Relaxed structures from a DFT study of interstitial O in a stack of amorphous Al2O3 between TaN(001) electrodes

They can include metastable forms and reference structures, such as a clean host or a free molecule. Learned potentials proposed many of the starting structures, and made any amorphous part.

A periodic cell (Al74N65O112Ta65), relaxed in r2SCAN:
316
Lattice="11.2093 0 0 0 11.2093 0 0.1236 -0.2526 26.5632" pbc="T T T"
N 6.238 4.528 0.047
N 3.606 6.135 0.025
N 5.275 8.853 -0.002
N 7.122 0.213 0.123
Ta 1.967 1.458 0.134
Ta 6.537 2.287 0.06
Ta 10.87 3.053 0.079
N 1.85 3.644 0.081
Ta 4.115 4.046 0.127
Ta 8.339 5.07 0.066
Ta 5.82 6.699 0.11
N 9.619 9.671 0.059
Ta 4.989 11.062 0.119
Ta 9.3 0.624 0.186
Ta 1.403 5.801 0.161
Ta 10.047 7.48 0.167
Ta 3.187 8.205 0.179
Ta 0.517 10.256 0.196
Ta 8.788 2.947 1.987
Ta 10.403 5.459 2
N 7.611 9.287 1.966
Ta 4.601 2.038 2.068
Ta 7.827 7.12 2.123
N 2.602 1.517 2.156
Ta 1.719 3.447 2.246
Ta 3.428 6.301 2.192
N 5.646 6.592 2.249
Ta 1.08 7.753 2.247
N 3.206 8.572 2.245
Ta 5.434 8.823 2.24
N 0.581 9.729 2.233
Ta 9.675 9.892 2.211
Ta 2.458 10.656 2.213
N 4.745 10.964 2.171
Ta 6.965 0.149 2.346
N 9.058 0.821 2.342
Ta 11.199 1.166 2.348
N 6.784 2.33 2.282
N 10.838 3.316 2.346
Ta 6.043 4.389 2.263
N 1.372 5.539 2.334
N 10.011 7.625 2.345
N 3.836 4.128 2.381
N 8.22 4.998 2.374
N 10.544 5.436 4.23
Ta 7.343 9.32 4.175
Ta 2.074 1.432 4.271
N 4.317 1.828 4.33
Ta 3.029 8.33 4.344
Ta 0.433 10.3 4.309
Ta 4.95 11.017 4.347
N 8.675 2.769 4.377
N 3.648 6.156 4.399
Ta 5.682 6.837 4.354
N 2.67 10.525 4.442
Ta 9.185 0.563 4.49
Ta 6.488 2.44 4.459
N 1.803 3.642 4.517
Ta 4.12 3.95 4.511
N 6.2 4.679 4.469
Ta 1.482 5.926 4.462
N 7.822 7.142 4.461
N 0.846 8.091 4.459
N 5.186 8.911 4.538
N 9.536 9.601 4.495
N 7.037 0.288 4.608
Ta 10.752 3.373 4.582
Ta 8.397 4.983 4.603
Ta 9.967 7.439 4.552
N 11.185 1.219 4.674
N 7.386 9.286 6.209
N 2.344 1.426 6.492
Ta 10.33 5.376 6.48
N 3.291 8.499 6.478
N 0.441 10.054 6.545
Ta 4.405 2.053 6.638
N 6.564 2.15 6.596
Ta 8.559 2.959 6.636
N 3.895 4.245 6.601
N 1.268 5.666 6.566
Ta 3.356 6.377 6.576
N 5.645 6.687 6.637
N 4.806 11.055 6.58
N 9.156 0.747 6.748
N 10.779 3.178 6.669
Ta 6.121 4.446 6.7
N 10.039 7.559 6.733
Ta 1.08 7.931 6.658
Ta 1.786 3.538 6.783
N 8.191 5.166 6.792
Ta 9.431 9.718 6.776
Ta 2.617 10.507 6.819
Ta 7.024 0.059 6.886
Ta 0.222 1.025 6.896
Ta 7.797 7.315 6.876
Ta 5.411 8.919 6.895
Ta 6.443 2.517 8.743
Ta 10.981 3.303 8.74
Ta 3.854 4.123 8.741
Ta 1.441 5.788 8.65
N 3.522 6.316 8.723
Ta 3.019 8.483 8.697
N 10.399 5.425 8.85
Ta 9.828 7.718 8.845
Ta 0.549 10.251 8.79
Ta 4.929 10.966 8.807
Ta 8.973 0.543 8.916
Ta 2.149 1.637 8.868
N 4.342 1.96 8.889
N 8.632 2.913 8.857
N 5.972 4.57 8.945
Ta 8.049 5.106 8.858
Ta 5.747 6.641 8.9
N 0.908 7.976 8.926
N 1.797 3.736 9.044
N 6.901 0.356 9.107
N 11.147 1.163 9.121
N 5.194 8.809 9.124
Ta 7.429 9.348 9.054
N 9.629 9.774 9.118
N 7.83 7.197 9.152
N 2.707 10.696 9.151
O 10.684 3.396 10.822
O 1.228 5.862 10.833
O 9.19 1.228 10.872
O 6.617 2.723 10.852
Al 8.543 2.954 10.873
O 3.799 4.251 10.866
O 8.587 4.865 10.884
Al 10.544 5.365 10.902
O 5.366 6.746 10.898
O 10.366 7.329 10.857
Al 1.017 7.9 10.928
O 2.868 8.466 10.853
O 1.732 1.581 10.975
Al 5.346 8.677 11.044
O 0.817 9.887 11.001
Al 11.051 1.57 11.069
O 7.133 9.264 11.128
Al 2.706 10.276 11.062
O 4.686 10.524 11.094
Al 5.138 3.347 11.601
Al 2.428 4.924 11.789
O 4.337 1.908 12.296
Al 5.312 0.387 12.387
O 9.672 9.362 12.54
Al 8.014 9.946 12.522
O 7.131 0.321 12.618
O 11.073 0.694 12.628
Al 2.476 1.735 12.594
Al 4.831 6.391 12.623
O 8.563 3.146 12.664
O 10.333 5.615 12.689
O 5.302 8.265 12.733
Al 0.106 10.052 12.692
O 2.682 11.026 12.695
Al 8.643 5.073 12.772
O 8.143 6.887 12.756
Al 9.962 7.48 12.777
O 0.738 8 12.765
O 1.931 3.625 12.851
O 5.509 4.543 12.856
O 3.065 6.224 12.854
Al 8.028 1.674 13.414
Al 6.772 7.696 13.508
Al 2.131 7.476 13.799
O 4.932 -0.018 14.104
O 7.593 9.107 14.155
Al 3.339 10.368 14.242
O 1.769 1.672 14.314
O 6.597 2.33 14.315
Al 6.416 4.12 14.31
O 5.688 6.536 14.284
O 3.151 8.703 14.341
Al 11.067 0.975 14.412
O 8 4.864 14.42
O 0.471 10.239 14.421
O 9.087 0.739 14.494
Al 1.24 3.575 14.527
O 9.957 7.576 14.736
O 10.823 2.767 14.807
Al 5.664 1.131 15.229
O 1.512 6.873 15.367
Al 8.533 8.322 15.485
Al 11.007 6.452 15.688
O 2.503 3.521 15.802
O 2.736 11.026 15.778
Al 2.664 1.651 15.957
O 4.449 2.079 16.042
Al 10.247 3.953 16.004
O 6.064 4.586 16.042
Al 5.524 6.425 16.049
Al 8.634 0.197 16.09
O 3.912 5.665 16.06
O 7.416 6.996 16.109
Al 1.109 10.378 16.079
O 11.173 0.519 16.193
Al 7.903 5.182 16.199
O 6.816 0.314 16.301
O 8.495 3.504 16.549
Al 4.153 3.908 16.469
O 9.591 5.658 16.633
O 8.813 9.712 16.605
Al 2.507 6.334 16.75
O 11.167 7.229 17.446
O 9.21 1.119 17.494
O 1.814 1.568 17.547
Al 11.141 1.589 17.572
O 10.926 3.355 17.588
O 5.466 7.081 17.718
O 2.902 7.672 17.847
O 0.968 9.725 17.757
Al 8.186 2.467 17.902
Al 6.17 0.269 18.008
O 1.934 5.32 18.117
O 6.492 2.06 18.197
O 4.222 3.88 18.223
Al 9.681 6.507 18.265
Al 1.249 8.047 18.328
O 4.866 10.414 18.299
Al 8.687 9.678 18.413
O 8.554 7.933 18.489
O 8.006 5.602 18.599
Al 6.986 7.116 18.605
Al 0.543 4.436 18.684
Al 4.334 7.556 19.145
O 7.439 10.799 19.078
Al 2.374 1.609 19.218
O 11.185 1.091 19.32
Al 5.366 2.951 19.288
Al 0.511 10.541 19.328
O 4.144 1.579 19.434
Al 3.104 4.656 19.438
O 10.085 9.825 19.389
O 8.785 2.944 19.523
O 1.703 3.307 19.544
O 10.628 5.572 19.525
O 2.247 -0.156 19.679
Al 3.942 10.434 19.743
O 6.247 4.351 20.002
Al 7.962 4.483 19.985
O 4.052 6.031 20.023
O 1.111 7.735 20.039
O 6.162 7.876 19.95
O 3.502 8.773 20.26
Al 9.911 1.808 20.422
Al 7.368 0.128 20.888
O 6.355 1.815 20.936
O 4.043 3.629 20.866
O 9.149 0.407 21.126
O 1.614 5.177 21.123
Al 0.173 6.487 21.063
O 0.553 10.064 21.131
O 4.652 -0.13 21.248
Al 5.093 5.082 21.226
Al 9.841 9.663 21.18
O 2.349 1.674 21.328
Al 4.311 1.736 21.269
O 10.824 3.018 21.331
Al 1.429 3.331 21.361
Al 2.01 8.655 21.353
O 7.883 9.519 21.434
O 10.174 7.821 21.472
O 8.401 4.978 21.571
Al 6.744 8.053 21.672
Al 1.64 0.116 21.843
O 5.915 6.433 22.045
Al 9.646 3.979 22.373
O 10.787 5.368 22.629
O 1.505 7.39 22.58
O 2.625 10.047 22.604
O 6.836 0.152 22.733
O 8.507 2.624 22.729
O 5.397 8.754 22.744
Al 6.626 2.322 22.77
Al 5.209 10.513 22.826
O 6.119 4.151 22.896
Al 1.971 5.42 22.922
O 7.949 7.296 22.895
O 0.455 0.808 22.967
O 4.786 1.896 22.968
Al 7.365 5.601 23.048
O 1.749 3.574 23.093
O 3.756 5.655 23.072
Al 9.549 7.875 23.119
O 9.834 9.722 23.112
Al 4.701 7.239 23.468
Al 8.197 10.497 23.475
Al 1.003 2.217 23.975
Al 10.877 10.93 24.136
Al 4.861 4.595 24.163
O 8.708 4.928 24.268
O 10.643 3.053 24.389
Al 10.589 5.363 24.433
Al 1.21 7.7 24.437
O 4.504 10.888 24.43
O 9.176 0.48 24.453
Al 8.788 2.298 24.471
O 10.492 7.277 24.49
O 3.237 8.138 24.513
Al 2.837 9.998 24.463
O 2.446 1.325 24.58
Al 4.182 1.686 24.577
O 6.92 2.111 24.587
O 1.324 5.811 24.571
O 5.759 6.227 24.568
O 7.579 9.335 24.576
O 0.95 9.618 24.561
N 0.155 0.707 25.756
N 10.634 5.036 26.302
N 4.414 1.619 26.448
N 8.807 2.568 26.366
N 8.051 6.951 26.434
Ta 7.496 8.994 26.432
N 1.148 7.763 26.481
N 2.848 10.267 26.466

A periodic cell (Al74N65O112Ta65), relaxed in r2SCAN:
316
Lattice="11.2093 0 0 0 11.2093 0 0.1236 -0.2526 26.5632" pbc="T T T"
N 6.231 4.535 0.042
N 7.109 0.22 0.128
Ta 1.969 1.446 0.142
Ta 6.524 2.294 0.068
Ta 10.863 3.051 0.085
N 1.841 3.634 0.065
Ta 4.106 4.044 0.121
Ta 8.349 5.062 0.066
Ta 5.796 6.712 0.116
N 9.613 9.677 0.052
Ta 4.984 11.034 0.119
Ta 9.292 0.632 0.184
Ta 1.442 5.792 0.165
Ta 10.021 7.48 0.169
Ta 3.231 8.229 0.18
Ta 0.516 10.248 0.196
Ta 8.766 2.944 1.989
Ta 10.366 5.462 2.004
N 7.611 9.279 1.991
Ta 4.594 2.035 2.074
Ta 7.804 7.105 2.127
N 2.599 1.507 2.167
Ta 1.697 3.43 2.232
Ta 6.014 4.407 2.239
Ta 3.401 6.29 2.158
Ta 1.05 7.734 2.246
Ta 5.407 8.814 2.164
N 0.574 9.715 2.229
Ta 9.677 9.904 2.199
Ta 2.45 10.644 2.218
N 4.73 10.962 2.176
N 9.042 0.816 2.34
Ta 11.183 1.161 2.348
N 6.761 2.349 2.304
N 10.817 3.318 2.328
N 1.342 5.521 2.32
N 5.613 6.595 2.299
N 9.983 7.634 2.329
N 3.178 8.546 2.284
Ta 6.95 0.15 2.357
N 3.81 4.12 2.36
N 8.195 4.992 2.362
N 10.516 5.432 4.245
Ta 7.319 9.341 4.17
Ta 2.055 1.429 4.272
N 4.316 1.83 4.348
Ta 0.417 10.298 4.302
N 8.668 2.754 4.35
N 6.187 4.683 4.395
Ta 1.457 5.923 4.436
N 3.621 6.184 4.386
Ta 5.691 6.838 4.435
N 0.796 8.089 4.44
Ta 2.958 8.34 4.399
N 2.656 10.531 4.441
Ta 4.941 11.01 4.365
Ta 9.161 0.564 4.502
Ta 6.49 2.451 4.499
N 1.791 3.637 4.496
Ta 4.091 3.955 4.478
N 7.807 7.133 4.457
Ta 9.95 7.446 4.519
N 5.156 8.902 4.46
N 9.511 9.605 4.465
N 7.021 0.288 4.631
Ta 10.735 3.366 4.569
Ta 8.375 4.966 4.579
N 11.171 1.209 4.67
N 7.398 9.282 6.216
N 2.331 1.42 6.496
Ta 10.281 5.357 6.512
N 1.224 5.675 6.539
N 3.314 8.492 6.494
N 0.386 10.052 6.532
N 6.572 2.144 6.623
Ta 8.578 2.938 6.607
N 10.799 3.161 6.647
N 3.881 4.249 6.565
Ta 6.079 4.378 6.59
Ta 3.33 6.362 6.587
N 5.609 6.637 6.602
Ta 1.055 7.943 6.627
N 4.794 11.024 6.63
N 9.158 0.716 6.741
Ta 4.394 2.05 6.655
N 10.054 7.556 6.702
Ta 1.799 3.543 6.763
N 8.109 5.069 6.762
Ta 7.793 7.239 6.755
Ta 5.425 8.87 6.815
Ta 9.406 9.682 6.786
Ta 2.569 10.486 6.8
Ta 7.01 0.058 6.922
Ta 0.207 1.016 6.896
Ta 1.431 5.802 8.631
Ta 10.951 3.281 8.724
Ta 3.849 4.11 8.717
N 6.055 4.552 8.738
N 3.538 6.287 8.742
Ta 3.065 8.424 8.709
Ta 6.452 2.384 8.752
N 8.617 2.951 8.828
Ta 8.108 5.298 8.835
N 10.388 5.426 8.846
Ta 5.727 6.768 8.841
Ta 9.726 7.66 8.843
Ta 0.541 10.247 8.779
Ta 8.973 0.575 8.904
Ta 2.132 1.631 8.864
N 4.322 1.95 8.896
N 0.869 7.97 8.875
Ta 4.936 10.976 8.876
N 1.772 3.736 9.015
N 5.162 8.853 9.03
N 11.144 1.15 9.127
Ta 7.37 9.338 9.07
N 9.607 9.775 9.06
N 2.695 10.655 9.076
N 6.924 0.292 9.191
N 7.765 7.24 9.703
O 6.604 2.75 10.838
Al 8.534 2.985 10.837
O 10.68 3.413 10.812
O 3.805 4.227 10.835
O 1.222 5.844 10.816
O 2.789 8.432 10.796
O 9.188 1.261 10.86
O 8.586 4.884 10.888
Al 10.57 5.368 10.907
O 5.601 6.412 10.894
O 10.372 7.332 10.868
Al 0.999 7.933 10.885
O 1.728 1.616 10.966
O 0.808 9.909 10.97
Al 2.805 10.239 11.028
O 4.594 10.827 10.96
Al 11.05 1.586 11.067
O 7.427 9.329 11.129
Al 6.972 7.571 11.351
Al 5.144 3.39 11.625
Al 2.457 4.937 11.759
Al 5.321 0.417 12.337
O 4.351 1.967 12.371
O 7.135 0.348 12.634
O 11.072 0.715 12.627
Al 2.504 1.73 12.567
O 8.568 3.156 12.646
Al 4.891 6.446 12.617
O 5.779 8.056 12.62
O 9.735 9.374 12.61
Al 8.071 9.991 12.618
Al 8.656 5.045 12.743
O 10.325 5.635 12.704
O 8.084 6.932 12.736
O 0.774 7.997 12.746
Al 0.165 10.085 12.676
O 2.647 11.007 12.668
O 1.948 3.655 12.849
O 3.112 6.244 12.788
Al 10.065 7.514 12.784
O 5.504 4.558 12.912
Al 8.027 1.697 13.406
Al 2.189 7.475 13.751
Al 6.801 7.626 13.992
O 4.928 -0.02 14.066
O 3.281 8.683 14.191
O 7.675 9.183 14.227
Al 3.339 10.36 14.194
O 1.776 1.662 14.286
Al 6.39 4.102 14.346
Al 11.061 0.996 14.404
O 6.617 2.334 14.358
O 7.953 4.904 14.355
O 5.439 6.581 14.419
O 0.486 10.237 14.425
O 9.098 0.769 14.484
Al 1.263 3.534 14.5
O 10.039 7.6 14.715
O 10.836 2.802 14.808
Al 5.651 1.112 15.209
O 1.562 6.894 15.342
Al 8.699 8.443 15.491
Al 11.046 6.461 15.685
O 2.426 3.458 15.848
O 7.457 7.119 15.793
O 2.736 10.982 15.755
Al 2.634 1.594 15.946
O 4.424 2.056 16.036
Al 10.28 3.99 16.023
Al 8.628 0.254 16.084
O 6.128 4.642 16.077
Al 7.918 5.257 16.1
Al 5.396 6.333 16.13
Al 1.094 10.383 16.081
O 11.196 0.556 16.182
O 3.841 5.545 16.184
O 6.811 0.313 16.295
O 8.518 3.581 16.53
Al 4.035 3.813 16.553
O 9.548 5.758 16.628
O 8.928 9.801 16.623
Al 2.448 6.309 16.788
O 11.221 7.218 17.447
O 9.213 1.193 17.464
O 1.822 1.533 17.559
Al 11.142 1.607 17.578
O 10.938 3.379 17.606
O 5.539 7.07 17.727
O 2.928 7.657 17.85
O 0.967 9.73 17.76
Al 8.186 2.537 17.883
Al 6.176 0.288 18.005
O 6.499 2.083 18.185
O 1.929 5.31 18.177
O 4.202 3.828 18.284
Al 9.695 6.531 18.275
Al 1.281 8.065 18.346
O 4.88 10.42 18.301
O 8.529 7.966 18.38
Al 8.699 9.711 18.41
Al 0.54 4.433 18.742
O 8.046 5.659 18.692
Al 7.004 7.128 18.695
O 7.453 10.823 19.066
Al 2.39 1.597 19.225
Al 4.346 7.553 19.169
O 11.162 1.087 19.316
Al 5.39 2.929 19.339
Al 0.507 10.547 19.339
O 10.089 9.802 19.399
O 4.156 1.547 19.457
O 8.788 2.965 19.521
Al 3.096 4.647 19.501
O 10.636 5.596 19.546
O 1.698 3.274 19.566
O 2.246 -0.163 19.681
Al 3.952 10.445 19.746
O 6.262 4.353 20.013
Al 7.978 4.495 20.026
O 4.077 6.022 20.034
O 1.12 7.744 20.048
O 6.142 7.908 19.979
O 3.503 8.777 20.257
Al 9.898 1.817 20.426
Al 7.372 0.115 20.891
O 6.353 1.814 20.931
O 4.059 3.612 20.892
O 9.149 0.406 21.121
O 1.642 5.155 21.116
Al 0.184 6.499 21.089
O 0.548 10.071 21.141
Al 9.833 9.668 21.19
O 4.664 -0.145 21.262
O 2.357 1.658 21.349
Al 4.304 1.718 21.291
O 10.819 3.019 21.338
Al 5.112 5.068 21.254
Al 1.422 3.305 21.381
Al 2.016 8.661 21.363
O 7.882 9.507 21.4
O 10.175 7.826 21.486
O 8.416 4.982 21.611
Al 6.745 8.061 21.702
Al 1.632 0.112 21.867
O 5.931 6.434 22.046
Al 9.655 3.977 22.419
O 10.82 5.365 22.636
O 1.504 7.38 22.573
O 2.623 10.042 22.609
O 6.849 0.143 22.731
O 8.504 2.615 22.729
Al 6.628 2.322 22.773
O 5.396 8.751 22.762
Al 5.22 10.51 22.843
O 6.117 4.148 22.889
Al 1.976 5.405 22.927
O 7.953 7.306 22.913
O 0.447 0.811 22.979
O 4.798 1.878 22.977
O 1.75 3.562 23.107
O 3.764 5.65 23.074
Al 7.365 5.612 23.074
Al 9.55 7.887 23.136
O 9.82 9.733 23.119
Al 4.701 7.236 23.485
Al 8.195 10.512 23.521
Al 1.002 2.209 24.002
Al 10.875 10.93 24.149
Al 4.871 4.59 24.172
O 8.727 4.925 24.267
O 10.635 3.06 24.375
Al 10.612 5.369 24.445
Al 1.225 7.695 24.449
O 4.506 10.885 24.439
O 9.177 0.49 24.469
Al 8.78 2.304 24.477
O 10.501 7.278 24.496
O 3.224 8.137 24.507
Al 2.835 10.002 24.469
O 2.451 1.303 24.58
Al 4.184 1.686 24.587
O 6.917 2.11 24.588
O 1.337 5.808 24.575
O 5.781 6.215 24.555
O 7.572 9.335 24.587
O 0.948 9.615 24.563
N 0.157 0.712 25.757
N 10.653 5.038 26.314
N 8.804 2.57 26.363
N 4.413 1.609 26.457
N 3.733 5.887 26.543
N 8.033 6.948 26.452
N 1.162 7.747 26.494
N 5.388 8.614 26.471
Ta 7.474 9.009 26.455
N 2.848 10.259 26.47

A periodic cell (Al74N65O112Ta65), relaxed in r2SCAN:
316
Lattice="11.2093 0 0 0 11.2093 0 0.1236 -0.2526 26.5632" pbc="T T T"
N 1.855 3.64 0.043
N 6.198 4.593 0.021
Ta 8.328 5.042 0.05
N 3.57 6.219 0.037
Ta 1.969 1.448 0.114
Ta 6.566 2.448 0.066
Ta 10.88 3.058 0.068
Ta 4.083 4.05 0.124
Ta 5.824 6.732 0.067
Ta 3.28 8.329 0.11
N 9.562 9.68 0.075
Ta 4.955 10.86 0.096
N 7.043 0.266 0.184
Ta 9.274 0.634 0.172
Ta 1.409 5.807 0.165
Ta 9.961 7.483 0.153
Ta 0.481 10.256 0.151
Ta 8.714 2.962 1.992
Ta 10.349 5.478 2.003
Ta 5.304 8.85 2.009
N 2.603 1.526 2.126
Ta 4.573 2.092 2.077
Ta 7.8 7.139 2.126
N 0.562 9.702 2.123
Ta 1.678 3.444 2.207
Ta 3.395 6.301 2.214
Ta 1.031 7.721 2.177
N 3.125 8.534 2.228
N 7.526 9.247 2.193
Ta 9.651 9.903 2.214
Ta 2.461 10.658 2.158
N 4.747 11.028 2.175
N 9.019 0.841 2.329
Ta 11.153 1.192 2.298
N 6.722 2.316 2.253
N 10.776 3.345 2.305
Ta 6.022 4.447 2.256
N 8.187 5.032 2.347
N 1.331 5.528 2.321
N 5.618 6.657 2.276
N 9.969 7.66 2.317
Ta 6.945 0.112 2.426
N 3.815 4.141 2.369
Ta 0.48 10.32 4.147
Ta 2.073 1.45 4.233
N 10.554 5.432 4.251
N 5.129 8.841 4.278
N 2.686 10.546 4.338
N 4.309 1.852 4.374
Ta 6.466 2.487 4.399
N 8.68 2.853 4.378
N 6.228 4.692 4.378
Ta 1.488 5.919 4.416
N 3.649 6.162 4.405
N 7.78 7.211 4.415
N 0.807 8.046 4.381
Ta 2.984 8.306 4.381
Ta 7.299 9.409 4.435
Ta 4.958 10.983 4.373
Ta 9.186 0.592 4.467
Ta 10.816 3.345 4.546
N 1.818 3.66 4.482
Ta 4.09 4.012 4.496
Ta 9.946 7.462 4.485
N 9.53 9.653 4.481
N 11.196 1.181 4.635
Ta 8.409 5.063 4.56
Ta 5.69 6.82 4.558
N 7.05 0.388 4.666
N 0.554 10.098 6.169
N 2.287 1.456 6.486
Ta 5.918 4.406 6.525
N 3.22 8.585 6.536
Ta 5.396 8.89 6.545
N 6.672 2.355 6.579
Ta 8.749 3.042 6.646
N 10.871 3.03 6.628
N 3.767 4.226 6.636
N 8.042 5.12 6.602
Ta 10.34 5.304 6.568
N 1.247 5.72 6.559
Ta 3.296 6.432 6.585
N 5.501 6.598 6.618
N 9.929 7.534 6.647
Ta 0.928 8.042 6.608
N 7.622 9.394 6.628
N 4.738 11.027 6.611
N 9.134 0.756 6.732
Ta 4.429 2.037 6.668
Ta 1.74 3.506 6.734
Ta 7.649 7.247 6.71
Ta 9.748 9.79 6.79
Ta 6.957 0.221 6.873
Ta 0.154 0.866 6.931
Ta 2.478 10.567 6.878
Ta 10.992 3.302 8.724
N 5.971 4.534 8.739
Ta 8.059 5.094 8.675
Ta 1.331 6.058 8.678
Ta 5.761 6.671 8.728
Ta 2.92 8.448 8.691
Ta 4.965 -0.067 8.788
Ta 6.458 2.387 8.759
N 8.652 2.924 8.822
Ta 3.829 4.07 8.776
N 10.372 5.433 8.84
N 3.502 6.324 8.756
Ta 10.206 7.747 8.807
Ta 7.43 9.506 8.815
Ta 9.026 0.634 8.91
Ta 2.152 1.693 8.852
N 1.76 3.894 8.914
N 7.958 7.304 8.878
N 5.204 8.93 8.855
N 4.325 1.981 8.956
N 9.559 9.782 9.037
Ta 0.539 10.076 9.033
N 2.737 10.688 9.048
N 11.19 1.143 9.12
N 6.977 0.358 9.159
N 1.02 7.975 9.627
O 5.907 7.114 10.716
O 9.219 1.256 10.846
O 6.666 2.742 10.756
O 10.628 3.414 10.81
O 8.445 4.923 10.82
O 9.771 7.24 10.841
Al 7.817 7.323 10.833
O 4.71 10.749 10.843
Al 8.547 2.979 10.866
O 3.906 4.246 10.902
Al 10.416 5.349 10.921
O 1.122 5.713 10.86
O 3.215 8.623 10.895
Al 5.104 8.767 10.89
O 7.537 9.147 10.902
O 1.809 1.656 11.011
Al 2.77 10.479 11.012
Al 11.098 1.58 11.092
O 0.961 10.196 11.087
Al 1.7 7.507 11.323
Al 5.287 3.37 11.711
Al 2.515 4.923 11.812
O 4.486 1.907 12.379
Al 5.293 0.148 12.469
O 5.581 9.168 12.536
Al 7.956 9.872 12.529
O 7.153 0.277 12.586
O 11.043 0.727 12.647
Al 2.636 1.8 12.633
O 2.713 6.511 12.562
O 7.799 6.917 12.596
O 9.671 9.353 12.575
O 2.956 -0.115 12.689
O 8.548 3.135 12.661
O 10.115 5.654 12.686
Al 0.1 10.067 12.68
Al 8.386 5.066 12.793
Al 10.031 7.51 12.816
O 0.695 8.044 12.759
O 2.083 3.666 12.932
O 6.028 4.414 12.875
Al 8.063 1.613 13.403
Al 6.372 7.858 13.42
Al 2.13 7.505 13.905
O 7.574 9.017 14.14
O 4.988 -0.022 14.245
O 1.806 1.666 14.307
O 3.138 8.757 14.338
Al 3.396 10.403 14.3
Al 11.08 0.977 14.418
Al 6.57 4.007 14.437
O 0.534 10.248 14.397
O 9.118 0.692 14.509
O 6.757 2.244 14.472
O 8.073 4.937 14.547
O 5.464 6.953 14.466
Al 1.26 3.574 14.558
O 9.895 7.522 14.72
O 10.839 2.762 14.811
Al 5.714 1.124 15.319
O 1.489 6.914 15.429
Al 8.445 8.258 15.475
Al 10.983 6.436 15.703
O 2.751 11.033 15.822
O 2.478 3.488 15.863
Al 2.676 1.646 15.981
Al 10.205 3.938 15.989
Al 8.644 0.141 16.097
O 4.467 2.094 16.065
O 6.05 4.617 16.063
O 3.854 5.625 16.091
Al 5.442 6.449 16.068
Al 1.129 10.373 16.078
O 11.191 0.505 16.19
O 7.434 7.001 16.348
O 6.838 0.251 16.372
Al 7.892 5.199 16.354
Al 4.142 3.901 16.484
O 8.472 3.485 16.589
O 8.802 9.648 16.614
O 9.632 5.62 16.68
Al 2.486 6.327 16.798
O 9.223 1.079 17.501
O 11.145 7.249 17.46
O 1.815 1.54 17.573
Al 11.146 1.572 17.572
O 10.921 3.333 17.574
O 5.388 7.055 17.745
O 0.972 9.735 17.768
Al 8.184 2.415 17.914
O 2.878 7.672 17.877
Al 6.177 0.221 18.05
O 6.487 2.02 18.217
O 4.202 3.862 18.242
O 1.903 5.318 18.151
Al 9.688 6.507 18.289
Al 1.23 8.055 18.338
O 4.86 10.385 18.34
Al 8.693 9.645 18.421
O 7.975 5.565 18.537
Al 6.984 7.132 18.484
O 8.581 7.91 18.603
Al 0.518 4.411 18.685
O 7.449 10.768 19.113
Al 2.373 1.604 19.236
Al 4.332 7.543 19.167
O 11.187 1.087 19.332
Al 5.354 2.928 19.28
Al 0.503 10.54 19.333
Al 3.087 4.648 19.446
O 10.084 9.831 19.395
O 4.141 1.562 19.455
O 8.779 2.927 19.53
O 10.608 5.55 19.543
O 1.693 3.298 19.552
O 2.236 -0.163 19.731
Al 3.934 10.415 19.778
O 6.182 7.852 19.914
O 6.236 4.322 19.991
Al 7.947 4.479 19.954
O 4.032 6.018 20.042
O 1.093 7.729 20.046
O 3.496 8.754 20.292
Al 9.909 1.796 20.424
Al 7.375 0.123 20.904
O 4.032 3.618 20.885
O 6.359 1.797 20.951
O 9.153 0.402 21.147
O 1.597 5.173 21.137
Al 0.162 6.479 21.066
O 0.533 10.051 21.139
Al 5.095 5.065 21.205
Al 9.842 9.649 21.181
O 4.644 -0.135 21.275
O 2.35 1.68 21.342
Al 4.31 1.733 21.288
O 10.824 3.014 21.324
Al 1.43 3.329 21.365
Al 1.988 8.642 21.358
O 8.373 4.982 21.55
O 10.161 7.809 21.476
O 7.88 9.517 21.47
Al 6.747 8.033 21.635
Al 1.634 0.113 21.805
O 5.9 6.423 22.029
Al 9.631 3.988 22.315
O 10.754 5.364 22.632
O 1.478 7.376 22.585
O 2.6 10.044 22.586
O 8.517 2.631 22.717
O 5.407 8.74 22.732
O 6.838 0.154 22.755
Al 6.629 2.316 22.767
Al 5.228 10.495 22.832
O 6.113 4.137 22.884
Al 1.969 5.417 22.925
O 7.936 7.283 22.895
O 0.465 0.811 22.959
O 4.795 1.893 22.988
O 1.751 3.574 23.097
Al 7.338 5.596 23.058
O 3.744 5.653 23.087
Al 9.537 7.857 23.12
O 9.833 9.707 23.116
Al 4.714 7.221 23.439
Al 8.192 10.465 23.466
Al 1.02 2.212 23.97
Al 4.847 4.57 24.147
Al 10.863 10.934 24.107
O 8.687 4.913 24.3
O 9.165 0.475 24.449
Al 8.806 2.302 24.448
O 10.666 3.061 24.407
Al 10.58 5.332 24.435
Al 1.198 7.683 24.442
Al 2.809 10 24.408
O 4.497 10.864 24.424
O 5.774 6.191 24.533
O 10.467 7.259 24.504
O 3.201 8.146 24.476
O 0.923 9.612 24.547
O 2.467 1.315 24.587
Al 4.215 1.656 24.602
O 6.939 2.137 24.595
O 1.305 5.793 24.571
O 7.586 9.336 24.603
N 0.144 0.718 25.738
N 8.841 2.562 26.347
N 10.636 5.044 26.324
N 5.406 8.52 26.275
N 2.823 10.255 26.416
N 4.533 1.57 26.469
N 8.014 6.962 26.462
N 1.15 7.732 26.475
Ta 7.433 9.083 26.469
